Relaxed surfaces of Ta2Mo3 (I4/mmm)

Miller indices refer to the conventional cell with roughly a = 3.2 Å, c = 16.1 Å. A slab's termination, or an adsorbate's site, needn't be the most stable one. Unless it was free, the lattice is the bulk crystal's, which may come from another functional.

A (001) slab (3 Mo and 2 Ta atoms), relaxed in RPBE with the first atom held:
5
Lattice="3.2268 0 0 0 3.2268 0 0 0 21.3207" pbc="T T F"
Ta 0 0 10.648
Mo 0 0 7.597
Mo 1.613 1.613 8.933
Mo 1.613 1.613 12.288
Ta 0 0 13.724

A (001) slab with H added as an adsorbate (1 H, 12 Mo and 8 Ta atoms), relaxed in RPBE with the first 12 atoms held:
21
Lattice="6.4535 0 0 0 6.4535 0 0 0 21.3207" pbc="T T F"
Mo 0 0 6.347
Mo 3.227 0 6.347
Mo 0 3.227 6.347
Mo 3.227 3.227 6.347
Mo 1.613 1.613 7.683
Mo 4.84 1.613 7.683
Mo 1.613 4.84 7.683
Mo 4.84 4.84 7.683
Ta 0 0 9.398
Ta 3.227 0 9.398
Ta 0 3.227 9.398
Ta 3.227 3.227 9.398
Mo 1.614 1.613 11.045
Mo 4.84 1.613 11.045
Mo 1.608 4.84 11.021
Mo 4.845 4.84 11.021
Ta 3.227 0.056 12.434
Ta 3.227 3.17 12.434
Ta 0 3.352 12.562
Ta 0 6.328 12.562
H 0 4.84 13.864

A (001) slab with H added as an adsorbate (1 H, 12 Mo and 8 Ta atoms), relaxed in RPBE with the first 12 atoms held:
21
Lattice="6.4535 0 0 0 6.4535 0 0 0 21.3207" pbc="T T F"
Ta 0 0 6.347
Ta 3.227 0 6.347
Ta 0 3.227 6.347
Ta 3.227 3.227 6.347
Mo 1.613 1.613 7.782
Mo 4.84 1.613 7.782
Mo 1.613 4.84 7.782
Mo 4.84 4.84 7.782
Ta 0 0 9.422
Ta 3.227 0 9.422
Ta 0 3.227 9.422
Ta 3.227 3.227 9.422
Mo 1.628 1.613 11.132
Mo 4.826 1.613 11.132
Mo 1.612 4.84 11.123
Mo 4.842 4.84 11.123
Mo 3.227 0.104 12.471
Mo 3.227 3.122 12.471
Mo 0 3.355 12.513
Mo 0 6.325 12.513
H 0 4.84 13.721

A (001) slab with H added as an adsorbate (1 H, 12 Mo and 8 Ta atoms), relaxed in RPBE with the first 12 atoms held:
21
Lattice="6.4535 0 0 0 6.4535 0 0 0 21.3207" pbc="T T F"
Ta 0 0 6.347
Ta 3.227 0 6.347
Ta 0 3.227 6.347
Ta 3.227 3.227 6.347
Mo 1.613 1.613 7.782
Mo 4.84 1.613 7.782
Mo 1.613 4.84 7.782
Mo 4.84 4.84 7.782
Ta 0 0 9.422
Ta 3.227 0 9.422
Ta 0 3.227 9.422
Ta 3.227 3.227 9.422
Mo 1.613 1.613 11.123
Mo 4.84 1.613 11.143
Mo 1.613 4.84 11.143
Mo 4.84 4.84 11.137
Mo 3.23 3.23 12.485
Mo 6.451 3.23 12.485
Mo 3.23 6.451 12.485
Mo 6.451 6.451 12.485
H 1.613 1.613 13.076
